Relaxed point defects in Tl2Pt2O7 (Fd-3m)

Each is one defect in a periodic cell, named by the atoms that it adds and removes. Nearby atoms may have rearranged, and its site needn't be the most stable one. Unless it was free, the lattice is the bulk crystal's, which may come from another functional.

One O vacancy (O55Pt16Tl16, charge +2), loosely relaxed in r2SCAN:
87
Lattice="0 10.1883 0 -10.1883 0 0 0 0 10.1883" pbc="T T T"
Pt -5.103 0 0
Pt -2.541 2.546 0.001
Pt -0.001 5.085 0
Pt -7.642 7.648 0
O -1.275 3.82 0.856
O -6.37 8.915 0.856
O -5.969 1.269 1.278
O -1.667 1.274 1.273
O -3.822 3.413 1.273
O -8.919 4.22 1.278
O -6.776 6.367 1.273
O -3.821 6.368 1.27
O -0.86 6.367 1.274
O -8.915 8.521 1.273
O -3.822 9.328 1.274
O -6.369 3.82 1.698
O -1.269 8.92 1.697
Pt -2.54 0.002 2.545
Pt -5.102 2.546 2.546
Pt -7.642 5.087 2.547
Pt 0.001 7.649 2.545
Tl -0.018 2.567 2.564
Tl -2.555 5.102 2.555
Tl -5.086 7.633 2.556
Tl -7.622 10.17 2.564
O -3.822 1.272 3.408
O -8.916 6.367 3.408
O -1.271 0.85 3.816
O -6.369 1.691 3.82
O -8.498 3.82 3.821
O -4.232 3.817 3.814
O -1.284 3.827 3.83
O -6.372 5.957 3.814
O -1.267 6.775 3.814
O -9.338 8.919 3.816
O -6.362 8.904 3.83
O -3.413 8.922 3.814
O -8.914 1.274 4.212
O -3.821 6.368 4.228
Pt -10.187 0.002 5.084
Pt -7.642 2.546 5.087
Tl -2.556 2.557 5.103
Pt -5.098 5.091 5.091
Tl -0.011 5.102 5.102
Tl -7.631 7.633 5.103
Pt -2.546 7.643 5.091
Tl -5.087 10.178 5.102
O -6.375 3.814 5.961
O -1.267 8.922 5.959
O -6.777 1.273 6.367
O -3.82 1.276 6.367
O -0.86 1.272 6.368
O -8.915 3.412 6.367
O -3.823 4.233 6.369
O -8.913 6.368 6.367
O -5.956 6.365 6.37
O -1.682 6.368 6.367
O -3.821 8.506 6.367
O -8.917 9.329 6.368
O -1.268 3.817 6.778
O -6.372 8.921 6.777
Pt -7.642 0 7.648
Pt 0 2.547 7.648
Tl -5.088 2.556 7.635
Tl -7.633 5.1 7.635
Pt -2.546 5.091 7.643
Pt -5.098 7.644 7.644
Tl -0.01 7.634 7.633
Tl -2.555 10.179 7.634
O -8.92 1.269 8.515
O -3.824 6.365 8.502
O -6.368 0.849 8.914
O -1.273 1.692 8.916
O -9.34 3.82 8.915
O -6.365 3.823 8.911
O -3.415 3.814 8.921
O -1.268 5.957 8.919
O -6.374 6.773 8.921
O -8.497 8.915 8.916
O -4.231 8.921 8.919
O -1.283 8.906 8.909
O -3.821 1.272 9.323
O -8.915 6.367 9.323
Tl -7.628 2.56 10.176
Tl -5.089 5.1 10.178
Tl -2.556 7.633 10.178
Tl -0.017 10.172 10.169

One O vacancy (O55Pt16Tl16, charge +1, atomic moments summing to 0.8 μB), loosely relaxed in r2SCAN:
87
Lattice="0 10.1883 0 -10.1883 0 0 0 0 10.1883" pbc="T T T"
Tl -10.17 0.019 0.016
Tl -7.664 2.525 0.022
O -1.277 3.823 0.855
O -6.366 8.912 0.855
O -5.954 1.271 1.276
O -1.682 1.274 1.273
O -3.822 3.413 1.273
O -8.918 4.235 1.276
O -6.775 6.366 1.273
O -3.822 6.367 1.271
O -0.863 6.367 1.275
O -8.915 8.506 1.273
O -3.821 9.326 1.275
O -6.365 3.823 1.698
O -1.273 8.915 1.696
Tl -7.657 0.017 2.529
Tl -10.172 2.532 2.529
Pt -5.098 2.549 2.55
Pt -7.639 5.09 2.55
Pt -0.002 7.645 2.549
Pt -2.543 10.186 2.549
Tl -2.548 5.094 2.551
Tl -5.094 7.641 2.551
O -3.822 1.272 3.409
O -8.917 6.367 3.409
O -1.274 0.851 3.82
O -6.365 1.691 3.823
O -8.497 3.823 3.823
O -4.227 3.82 3.818
O -1.265 3.808 3.81
O -6.369 5.961 3.818
O -1.272 6.771 3.818
O -9.338 8.915 3.82
O -6.381 8.924 3.811
O -3.418 8.917 3.818
O -8.915 1.273 4.228
O -3.821 6.368 4.228
Pt -7.639 2.549 5.09
Tl -2.548 2.552 5.094
Pt -5.096 5.093 5.093
Tl -0.006 5.093 5.093
Tl -7.637 7.64 5.095
Pt -2.546 7.642 5.093
Tl -5.095 10.183 5.093
Pt -0.002 10.186 5.089
O -6.37 3.818 5.966
O -1.271 8.917 5.964
O -6.775 1.273 6.367
O -3.821 1.274 6.367
O -0.862 1.272 6.368
O -8.915 3.413 6.368
O -3.823 4.232 6.369
O -8.914 6.367 6.367
O -5.956 6.366 6.369
O -1.681 6.368 6.367
O -3.821 8.507 6.367
O -8.916 9.326 6.368
O -1.272 3.82 6.774
O -6.369 8.917 6.774
Pt -0.003 2.549 7.644
Tl -5.096 2.551 7.642
Tl -7.638 5.093 7.642
Pt -2.547 5.093 7.642
Pt -5.096 7.642 7.642
Tl -0.005 7.642 7.641
Pt -7.639 10.185 7.644
Tl -2.547 10.184 7.641
O -8.918 1.271 8.5
O -3.823 6.366 8.503
O -6.365 0.849 8.911
O -1.276 1.692 8.912
O -9.34 3.824 8.911
O -6.384 3.804 8.929
O -3.42 3.819 8.917
O -1.272 5.961 8.915
O -6.37 6.769 8.917
O -8.497 8.912 8.913
O -4.227 8.917 8.915
O -1.263 8.925 8.928
O -3.821 1.273 9.322
O -8.915 6.367 9.321
Pt -2.545 2.55 10.186
Tl -5.097 5.092 10.183
Pt -0.004 5.091 10.186
Pt -7.639 7.644 10.186
Tl -2.548 7.641 10.183
Pt -5.098 10.185 10.186

One Tl vacancy (O56Pt16Tl15, charge -3), loosely relaxed in r2SCAN:
87
Lattice="0 10.1883 0 -10.1883 0 0 0 0 10.1883" pbc="T T T"
Tl -2.456 7.732 0.037
O -1.289 3.838 0.858
O -6.35 8.899 0.858
O -8.915 1.272 1.268
O -5.959 1.272 1.27
O -1.711 1.305 1.302
O -3.829 3.427 1.283
O -8.916 4.228 1.27
O -6.761 6.358 1.284
O -3.793 6.395 1.255
O -0.852 6.351 1.291
O -8.883 8.477 1.301
O -3.837 9.335 1.29
O -6.373 3.815 1.665
O -1.303 8.885 1.713
Tl -0.036 2.459 2.455
Pt -5.107 2.552 2.549
Pt -7.636 5.081 2.549
Tl -2.536 5.096 2.535
Tl -5.092 7.652 2.535
Tl -7.729 10.151 2.455
Pt -2.556 0 2.556
Pt 0.001 7.634 2.558
O -3.831 1.285 3.419
O -8.902 6.357 3.419
O -1.287 0.858 3.832
O -6.375 1.664 3.809
O -8.524 3.812 3.809
O -4.23 3.825 3.819
O -1.256 3.796 3.793
O -6.362 5.957 3.819
O -1.285 6.76 3.83
O -9.329 8.902 3.833
O -6.391 8.932 3.793
O -3.427 8.903 3.83
O -8.914 1.274 4.22
O -3.821 6.367 4.229
Tl -5.092 0.002 5.092
Pt 0.001 0.001 5.09
Tl -2.536 2.537 5.092
Pt -7.635 2.553 5.077
Tl -10.187 5.096 5.091
Pt -5.094 5.094 5.089
Pt -2.546 7.642 5.103
Tl -7.649 7.652 5.092
O -6.363 3.825 5.957
O -1.269 8.918 5.965
O -6.761 1.287 6.354
O -3.793 1.258 6.391
O -0.853 1.29 6.351
O -8.9 3.427 6.354
O -3.822 4.237 6.364
O -8.929 6.395 6.391
O -5.951 6.365 6.364
O -1.664 6.378 6.375
O -3.809 8.524 6.375
O -8.898 9.335 6.351
O -1.282 3.833 6.761
O -6.354 8.905 6.76
Tl -5.092 2.539 7.647
Pt 0 2.56 7.63
Tl -7.649 5.096 7.648
Pt -2.546 5.106 7.638
Pt -5.081 7.642 7.638
Pt -7.627 10.187 7.63
Tl -2.456 0.039 7.729
Tl -10.149 7.732 7.728
O -8.882 1.304 8.467
O -3.812 6.376 8.515
O -6.348 0.858 8.892
O -1.301 1.711 8.883
O -9.33 3.84 8.893
O -6.392 3.795 8.928
O -3.427 3.832 8.9
O -1.269 5.965 8.913
O -6.355 6.761 8.899
O -8.477 8.885 8.882
O -4.222 8.919 8.913
O -1.27 8.917 8.916
O -3.834 1.292 9.328
O -8.896 6.354 9.328
Tl -7.729 2.458 10.146
Pt -5.094 0 10.184
Pt -2.553 2.559 10.184
Tl -5.092 5.096 10.186
Pt 0 5.094 10.184
Pt -7.628 7.634 10.184

One Tl vacancy (O56Pt16Tl15, charge -2, atomic moments summing to 0.9 μB), loosely relaxed in r2SCAN:
87
Lattice="0 10.1883 0 -10.1883 0 0 0 0 10.1883" pbc="T T T"
Tl -2.47 7.717 0.013
O -1.284 3.836 0.858
O -6.352 8.904 0.858
O -8.938 1.25 1.244
O -3.8 6.388 1.245
O -5.961 1.273 1.269
O -1.737 1.339 1.336
O -3.824 3.423 1.28
O -8.915 4.227 1.27
O -6.765 6.364 1.28
O -0.855 6.352 1.285
O -8.849 8.452 1.335
O -3.835 9.333 1.285
O -6.369 3.819 1.677
O -1.341 8.846 1.746
Pt -5.099 2.547 2.544
Tl -0.014 2.472 2.467
Pt -7.641 5.089 2.545
Tl -2.537 5.094 2.535
Tl -5.094 7.651 2.535
Tl -7.716 10.174 2.467
Pt -2.554 0.002 2.552
Pt -10.186 7.634 2.552
O -3.824 1.282 3.414
O -8.905 6.364 3.414
O -1.282 0.857 3.831
O -6.371 1.672 3.813
O -8.515 3.817 3.813
O -4.229 3.824 3.819
O -1.249 3.799 3.797
O -6.364 5.958 3.819
O -1.282 6.768 3.823
O -9.331 8.905 3.831
O -6.389 8.939 3.797
O -3.42 8.905 3.823
O -8.914 1.274 4.218
O -3.82 6.367 4.224
Pt -10.186 0.001 5.091
Tl -5.092 0.001 5.091
Pt -7.639 2.548 5.084
Tl -2.535 2.538 5.092
Tl -10.186 5.096 5.092
Pt -5.092 5.096 5.092
Pt -2.545 7.642 5.1
Tl -7.65 7.652 5.092
O -6.364 3.824 5.959
O -1.27 8.917 5.965
O -6.765 1.285 6.36
O -3.796 1.252 6.387
O -0.854 1.286 6.352
O -8.902 3.423 6.36
O -3.821 4.232 6.365
O -8.936 6.391 6.387
O -5.956 6.367 6.365
O -1.669 6.374 6.371
O -3.813 8.519 6.37
O -8.902 9.334 6.352
O -1.28 3.827 6.769
O -6.361 8.908 6.77
Pt -7.63 0.001 7.631
Tl -5.091 2.539 7.648
Pt -10.187 2.557 7.631
Tl -7.648 5.096 7.648
Pt -2.545 5.102 7.639
Pt -5.085 7.642 7.638
Tl -2.468 0.017 7.716
Tl -10.171 7.72 7.716
O -8.844 1.344 8.438
O -3.816 6.371 8.507
O -1.335 1.739 8.848
O -8.449 8.853 8.848
O -6.349 0.858 8.898
O -9.33 3.838 8.898
O -6.386 3.802 8.938
O -3.42 3.827 8.903
O -1.27 5.964 8.914
O -6.361 6.768 8.903
O -4.224 8.917 8.913
O -1.248 8.94 8.94
O -3.832 1.287 9.326
O -8.901 6.355 9.326
Pt -5.092 0.001 10.185
Tl -7.715 2.472 10.171
Pt -2.553 2.556 10.185
Pt -10.186 5.096 10.186
Tl -5.093 5.095 10.186
Pt -7.631 7.635 10.185

One Pt vacancy (O56Pt15Tl16, charge -4), loosely relaxed in r2SCAN:
87
Lattice="0 10.1883 0 -10.1883 0 0 0 0 10.1883" pbc="T T T"
Tl 0.001 0 0
Pt -2.544 2.546 -0.001
Tl -5.093 5.094 0
Pt 0.001 5.094 0
Pt -7.641 7.643 -0.001
Tl -2.553 7.635 0.004
Pt -5.094 10.187 -0.001
O -1.289 3.83 0.88
O -6.357 8.898 0.88
O -3.837 3.401 1.24
O -6.786 6.351 1.24
O -3.827 6.36 1.235
O -8.928 1.26 1.261
O -6.015 1.256 1.259
O -1.676 1.267 1.268
O -8.931 4.172 1.259
O -0.874 6.357 1.291
O -8.92 8.511 1.268
O -3.831 9.314 1.291
O -6.35 3.838 1.699
O -1.266 8.922 1.678
Pt -5.071 2.534 2.534
Pt -7.654 5.117 2.534
Pt -0.001 7.642 2.546
Pt -2.545 10.186 2.546
Tl -0.004 2.552 2.554
Tl -7.635 10.184 2.553
Tl -2.695 5.094 2.696
Tl -5.094 7.491 2.697
O -3.84 1.237 3.398
O -8.95 6.347 3.398
O -1.288 0.874 3.83
O -6.352 1.694 3.836
O -8.493 3.835 3.836
O -4.205 3.765 3.765
O -1.232 3.828 3.829
O -6.422 5.982 3.766
O -1.241 6.784 3.838
O -9.313 8.899 3.829
O -3.403 8.946 3.838
O -6.36 8.955 3.828
O -8.93 1.257 4.174
O -3.766 6.421 4.209
Tl -5.093 0 5.094
Pt -7.652 2.535 5.116
Tl -2.695 2.696 5.094
Tl -10.187 5.094 5.095
Tl -7.493 7.493 5.094
Pt -2.533 7.654 5.071
Pt 0 10.187 5.093
O -6.419 3.767 5.979
O -1.256 8.93 6.015
O -6.785 1.242 6.351
O -3.827 1.233 6.36
O -0.871 1.288 6.359
O -8.945 3.402 6.352
O -3.764 4.206 6.423
O -8.954 6.36 6.36
O -5.981 6.423 6.422
O -1.694 6.353 6.353
O -3.834 8.493 6.353
O -8.898 9.316 6.359
O -1.236 3.841 6.79
O -6.346 8.951 6.789
Tl -5.093 2.695 7.492
Tl -7.49 5.095 7.491
Pt -7.639 0 7.644
Tl -2.552 0.004 7.635
Pt 0.001 2.547 7.645
Tl -10.183 7.635 7.635
Pt -2.533 5.071 7.655
Pt -5.117 7.655 7.655
O -8.921 1.266 8.509
O -3.837 6.35 8.489
O -6.356 0.877 8.898
O -1.267 1.675 8.921
O -9.311 3.832 8.898
O -3.401 3.838 8.948
O -1.256 6.017 8.93
O -6.35 6.785 8.948
O -8.512 8.92 8.92
O -4.17 8.931 8.929
O -1.26 8.928 8.928
O -6.359 3.828 8.954
O -3.829 1.29 9.31
O -8.897 6.358 9.31
Tl -7.634 2.553 10.185

One Pt vacancy (O56Pt15Tl16, charge -3, atomic moments summing to 0.9 μB), loosely relaxed in r2SCAN:
87
Lattice="0 10.1883 0 -10.1883 0 0 0 0 10.1883" pbc="T T T"
Pt -5.092 0.001 0.001
Tl 0.001 0 0
Pt -2.542 2.542 0.001
Pt -10.186 5.095 0.001
Tl -5.093 5.094 0
Pt -7.645 7.646 0.001
Tl -2.554 7.633 0.006
O -1.284 3.824 0.877
O -6.363 8.904 0.877
O -3.834 3.4 1.238
O -6.788 6.353 1.238
O -8.927 1.26 1.265
O -6.01 1.262 1.257
O -1.677 1.263 1.27
O -8.926 4.176 1.257
O -3.827 6.36 1.268
O -0.879 6.352 1.292
O -8.924 8.511 1.27
O -3.836 9.308 1.292
O -6.346 3.841 1.693
O -1.27 8.917 1.679
Pt -5.069 2.537 2.534
Pt -7.651 5.118 2.533
Pt -0.004 7.638 2.545
Pt -2.55 10.183 2.546
Tl -0.004 2.549 2.551
Tl -7.638 10.184 2.55
Tl -2.67 5.068 2.665
Tl -5.119 7.516 2.666
O -3.84 1.238 3.402
O -8.949 6.347 3.402
O -1.285 0.871 3.826
O -6.354 1.695 3.827
O -8.492 3.834 3.828
O -4.199 3.772 3.758
O -1.232 3.825 3.83
O -6.415 5.988 3.759
O -1.257 6.773 3.831
O -9.316 8.902 3.826
O -3.414 8.93 3.831
O -6.362 8.956 3.83
O -8.92 1.267 4.198
O -3.772 6.414 4.24
Pt -10.186 0 5.095
Tl -5.093 0 5.094
Pt -7.641 2.546 5.107
Tl -2.682 2.683 5.095
Tl -10.187 5.094 5.094
Tl -7.505 7.506 5.094
Pt -2.547 7.64 5.082
O -6.415 3.772 5.949
O -1.266 8.921 5.99
O -3.824 1.232 6.359
O -6.771 1.258 6.357
O -0.872 1.285 6.363
O -8.929 3.416 6.357
O -3.772 4.199 6.43
O -8.955 6.363 6.359
O -5.988 6.416 6.43
O -1.693 6.354 6.361
O -3.833 8.494 6.361
O -8.901 9.315 6.363
O -1.237 3.841 6.788
O -6.346 8.95 6.788
Tl -5.067 2.672 7.523
Tl -7.515 5.12 7.523
Pt -7.638 0.006 7.642
Tl -2.548 0.004 7.638
Pt -10.181 2.549 7.641
Tl -10.183 7.639 7.638
Pt -2.537 5.071 7.654
Pt -5.116 7.65 7.654
O -8.916 1.271 8.511
O -3.84 6.347 8.497
O -6.351 0.879 8.896
O -1.262 1.679 8.919
O -9.309 3.836 8.896
O -6.359 3.828 8.921
O -1.26 6.01 8.932
O -8.508 8.925 8.919
O -4.177 8.927 8.932
O -1.259 8.928 8.923
O -3.398 3.835 8.951
O -6.352 6.79 8.95
O -3.823 1.285 9.31
O -8.902 6.364 9.31
Tl -7.632 2.555 10.182

One interstitial O atom (O57Pt16Tl16, charge -2), loosely relaxed in r2SCAN:
89
Lattice="0 10.1883 0 -10.1883 0 0 0 0 10.1883" pbc="T T T"
Tl -10.151 0.036 0.01
Pt -2.548 2.533 0
Tl -7.631 2.557 0.019
Pt -7.656 7.639 0.001
Tl -5.045 5.142 0.138
O -1.298 3.839 0.864
O -6.349 8.889 0.863
O -3.531 6.656 0.983
O -5.973 1.228 1.276
O -8.91 1.277 1.303
O -1.671 1.275 1.271
O -3.83 3.314 1.282
O -8.959 4.215 1.276
O -6.873 6.357 1.282
O -0.833 6.376 1.264
O -8.912 8.517 1.27
O -3.811 9.355 1.264
O -1.22 8.967 1.664
O -6.555 3.632 1.757
O -4.846 5.341 2.3
Pt -2.543 0.002 2.541
Tl -0.037 2.572 2.543
Tl -2.684 5.143 2.498
Tl -5.044 7.503 2.497
Pt -10.185 7.643 2.54
Tl -7.616 10.15 2.543
Pt -5.128 2.478 2.581
Pt -7.709 5.059 2.58
O -3.823 1.228 3.426
O -8.959 6.364 3.426
O -1.268 0.871 3.825
O -6.395 1.622 3.847
O -8.565 3.793 3.847
O -1.345 3.862 3.779
O -1.297 6.777 3.803
O -6.326 8.842 3.779
O -9.317 8.919 3.825
O -3.411 8.89 3.803
O -4.304 3.632 4.008
O -6.555 5.883 4.008
O -8.917 1.27 4.212
O -3.829 6.358 4.327
Pt -10.178 0.01 5.092
Pt -7.661 2.527 5.113
Tl -2.565 2.557 5.083
Tl -0.036 5.096 5.069
Tl -7.63 7.622 5.083
Pt -2.547 7.64 5.109
Tl -5.091 10.151 5.069
Pt -5.128 5.059 5.162
O -6.395 3.793 6.018
O -1.26 8.927 5.955
O -6.76 1.27 6.37
O -3.85 1.278 6.362
O -0.868 1.285 6.355
O -8.917 3.427 6.37
O -3.823 4.214 6.412
O -8.909 6.337 6.362
O -5.973 6.364 6.412
O -1.671 6.369 6.365
O -3.818 8.517 6.365
O -8.903 9.319 6.355
O -1.268 3.815 6.77
O -6.372 8.92 6.771
Pt -7.64 0.01 7.63
Tl -2.557 0.037 7.603
Pt -10.178 2.548 7.631
Pt -2.543 5.099 7.639
Tl -10.15 7.63 7.603
Pt -5.088 7.644 7.638
Tl -5.091 2.572 7.677
Tl -7.615 5.097 7.677
O -8.903 1.284 8.511
O -3.812 6.375 8.473
O -1.189 8.999 8.829
O -6.373 0.87 8.909
O -1.26 1.685 8.902
O -9.317 3.815 8.909
O -3.412 3.838 8.939
O -1.221 5.978 8.861
O -6.35 6.777 8.939
O -8.502 8.927 8.902
O -4.21 8.967 8.861
O -6.326 3.861 8.986
O -3.818 1.275 9.311
O -8.912 6.369 9.311
Tl -2.396 7.792 10.036
Pt -5.088 0.002 10.183
Pt -10.186 5.1 10.183

One interstitial O atom (O57Pt16Tl16, charge -1, atomic moments summing to 0.9 μB), loosely relaxed in r2SCAN:
89
Lattice="0 10.1883 0 -10.1883 0 0 0 0 10.1883" pbc="T T T"
Tl -10.162 0.025 0.002
Tl -7.642 2.545 0.007
Tl -5.071 5.116 0.067
O -1.292 3.832 0.869
O -6.355 8.895 0.869
O -3.624 6.563 1.075
O -5.963 1.24 1.271
O -8.913 1.275 1.295
O -1.674 1.269 1.268
O -3.823 3.341 1.275
O -8.948 4.224 1.271
O -6.846 6.365 1.275
O -0.85 6.376 1.264
O -8.918 8.514 1.268
O -3.811 9.337 1.264
O -6.519 3.668 1.728
O -1.245 8.942 1.661
O -4.84 5.348 2.295
Tl -0.021 2.56 2.544
Tl -2.614 5.117 2.523
Tl -5.07 7.574 2.523
Pt -0.005 7.645 2.542
Tl -7.628 10.166 2.544
Pt -2.542 10.182 2.542
Pt -5.119 2.501 2.571
Pt -7.687 5.069 2.571
O -3.819 1.24 3.416
O -8.947 6.368 3.416
O -1.271 0.868 3.82
O -6.385 1.635 3.837
O -8.552 3.803 3.837
O -1.317 3.84 3.8
O -1.292 6.771 3.809
O -9.319 8.916 3.82
O -6.347 8.871 3.8
O -3.416 8.896 3.809
O -4.276 3.668 3.972
O -6.519 5.912 3.972
O -8.915 1.272 4.216
O -3.822 6.366 4.299
Pt -10.183 0.005 5.088
Pt -7.65 2.538 5.103
Tl -2.555 2.546 5.095
Pt -5.118 5.069 5.139
Tl -0.021 5.095 5.08
Tl -7.641 7.633 5.095
Pt -2.546 7.642 5.105
Tl -5.092 10.167 5.08
O -6.384 3.804 6.004
O -1.263 8.925 5.958
O -6.764 1.272 6.368
O -3.843 1.275 6.365
O -0.863 1.283 6.357
O -8.915 3.423 6.368
O -3.819 4.224 6.4
O -8.912 6.345 6.365
O -5.963 6.368 6.4
O -1.673 6.372 6.371
O -3.816 8.514 6.371
O -8.904 9.324 6.357
O -1.271 3.82 6.773
O -6.367 8.917 6.773
Pt -7.635 0.004 7.636
Tl -2.549 0.027 7.614
Pt -10.183 2.552 7.636
Pt -2.543 5.098 7.646
Tl -10.161 7.639 7.614
Pt -5.089 7.645 7.646
Tl -5.092 2.56 7.661
Tl -7.627 5.095 7.661
O -8.905 1.282 8.505
O -3.812 6.375 8.491
O -1.208 8.979 8.849
O -6.367 0.867 8.913
O -1.263 1.682 8.905
O -9.32 3.82 8.912
O -3.416 3.831 8.932
O -1.246 5.98 8.886
O -6.356 6.771 8.932
O -8.506 8.924 8.905
O -4.208 8.942 8.886
O -6.348 3.839 8.957
O -3.815 1.269 9.314
O -8.918 6.372 9.314
Tl -2.448 7.739 10.088
Pt -2.546 2.536 10.187
Pt -0.006 5.099 10.183
Pt -7.652 7.641 10.187
Pt -5.088 10.182 10.183

One interstitial Tl atom (O56Pt16Tl17, charge +3), loosely relaxed in r2SCAN:
89
Lattice="0 10.1883 0 -10.1883 0 0 0 0 10.1883" pbc="T T T"
Pt -2.561 2.569 0.014
Pt -7.618 7.627 0.014
O -1.262 3.843 0.83
O -6.344 8.924 0.83
O -3.739 6.449 1.191
O -0.785 6.458 1.182
O -3.728 9.403 1.181
O -5.983 1.207 1.275
O -8.908 1.279 1.287
O -1.66 1.317 1.283
O -3.868 3.366 1.324
O -8.98 4.203 1.274
O -6.823 6.316 1.322
O -8.87 8.526 1.283
O -1.211 8.976 1.651
O -6.498 3.689 1.792
Tl -4.976 5.214 2.428
Tl -2.136 5.192 2.447
Tl -4.993 8.054 2.447
Pt -2.502 0.027 2.533
Pt -10.161 7.685 2.534
Pt -5.142 2.388 2.595
Tl -0.013 2.493 2.577
Pt -7.801 5.044 2.595
Tl -7.694 10.173 2.577
O -3.822 1.208 3.436
O -8.981 6.364 3.436
O -1.274 0.866 3.84
O -1.301 3.792 3.848
O -1.263 6.81 3.797
O -9.321 8.913 3.84
O -6.394 8.886 3.848
O -3.376 8.926 3.798
O -6.408 1.563 3.86
O -8.625 3.779 3.861
O -4.34 3.69 3.95
O -6.499 5.847 3.951
O -8.932 1.255 4.251
O -3.871 6.318 4.274
Pt -7.674 2.514 5.126
Tl -2.538 2.521 5.12
Tl -0.014 5.064 5.146
Tl -7.666 7.649 5.12
Pt -2.561 7.627 5.071
Tl -5.124 10.175 5.146
Pt -0.014 10.173 5.111
Pt -5.143 5.045 5.253
O -1.294 8.893 5.951
O -6.408 3.779 6.077
O -1.661 6.357 6.322
O -3.83 8.527 6.323
O -6.799 1.255 6.384
O -3.835 1.28 6.36
O -0.883 1.256 6.384
O -8.932 3.389 6.384
O -3.823 4.204 6.433
O -8.907 6.352 6.36
O -5.983 6.365 6.434
O -8.931 9.305 6.384
O -1.274 3.801 6.773
O -6.387 8.914 6.773
Tl -2.535 0.025 7.616
Pt -2.502 5.107 7.613
Tl -10.163 7.652 7.616
Pt -5.081 7.686 7.613
Tl -5.124 2.494 7.655
Pt -0.014 2.529 7.654
Tl -7.693 5.063 7.655
Pt -7.658 10.173 7.655
O -3.728 6.459 8.425
O -8.931 1.256 8.523
O -6.387 0.867 8.915
O -1.294 1.69 8.935
O -9.321 3.8 8.915
O -6.395 3.793 8.943
O -3.377 3.843 8.904
O -1.211 5.988 8.852
O -6.344 6.811 8.904
O -8.497 8.894 8.936
O -4.199 8.977 8.852
O -1.22 8.968 8.861
O -3.831 1.318 9.302
O -8.87 6.357 9.302
Tl -4.995 5.193 9.775
Pt -5.081 0.027 10.143
Pt -10.161 5.106 10.143
Tl -2.463 7.724 10.104
Tl -10.163 0.024 10.176
Tl -7.667 2.52 10.178

One interstitial Tl atom (O56Pt16Tl17, charge +1), loosely relaxed in r2SCAN:
89
Lattice="0 10.1883 0 -10.1883 0 0 0 0 10.1883" pbc="T T T"
O -1.299 3.787 0.743
O -6.379 8.904 0.841
O -1.802 1.045 1.029
O -4.05 3.291 1.028
O -6.078 1.227 1.211
O -6.764 6.372 1.236
O -8.91 8.518 1.236
O -3.867 9.205 1.211
O -8.956 1.274 1.254
O -8.905 4.264 1.271
O -3.82 6.326 1.255
O -0.831 6.376 1.272
O -6.436 3.826 1.643
O -1.269 8.847 1.643
Pt -5.259 2.495 2.479
Pt -7.615 5.138 2.538
Tl -5.125 7.619 2.511
Pt -10.145 7.668 2.538
Pt -2.6 10.024 2.48
Tl -7.665 10.158 2.511
Tl -2.451 2.647 2.634
Tl -9.875 2.677 2.653
Tl -2.418 5.411 2.658
O -4.058 1.036 3.27
O -8.847 6.436 3.424
O -1.309 0.758 3.775
O -6.44 1.656 3.806
O -4.339 3.787 3.775
O -6.338 5.98 3.799
O -3.439 8.844 3.807
O -9.303 8.946 3.798
O -6.364 8.919 3.783
O -8.419 3.898 3.878
O -1.196 6.866 3.88
O -1.078 4.017 3.999
O -8.909 1.29 4.239
O -3.806 6.376 4.241
Pt -0.008 -0.001 5.069
Pt -7.617 2.556 5.119
Pt -5.096 5.087 5.069
Tl -7.608 7.675 5.087
Pt -2.538 7.667 5.12
Tl -5.108 10.175 5.078
Tl -10.071 5.211 5.196
Tl -2.421 2.673 5.396
O -6.339 3.818 5.966
O -1.277 8.944 5.967
O -3.823 1.271 6.311
O -5.952 6.369 6.35
O -8.914 9.332 6.349
O -6.765 1.253 6.353
O -0.832 1.286 6.361
O -8.847 3.448 6.418
O -3.808 4.262 6.361
O -8.846 6.437 6.417
O -1.647 6.437 6.419
O -3.841 8.518 6.354
O -6.366 8.917 6.75
O -1.198 3.897 6.851
Tl -5.127 2.528 7.602
Pt -10.145 2.556 7.649
Pt -2.539 5.138 7.649
Pt -5.105 7.639 7.622
Pt -7.644 10.177 7.621
Tl -2.567 10.156 7.603
Tl -7.608 5.106 7.658
Tl -10.178 7.674 7.658
O -8.912 1.253 8.496
O -3.842 6.371 8.497
O -1.27 1.656 8.827
O -3.437 3.823 8.827
O -6.378 0.853 8.884
O -9.302 3.82 8.924
O -6.363 3.803 8.902
O -1.275 5.98 8.925
O -6.367 6.763 8.897
O -8.519 8.915 8.897
O -4.242 8.904 8.885
O -1.292 8.919 8.903
O -3.867 1.229 9.184
O -8.915 6.37 9.309
Pt -2.597 2.496 10.007
Tl -7.662 2.527 10.138
Tl -2.567 7.62 10.139
Pt -5.123 10.159 10.143
Tl -5.107 5.094 10.159
Pt -0.007 5.086 10.168
Pt -7.642 7.641 10.159
Tl 0 10.175 10.159
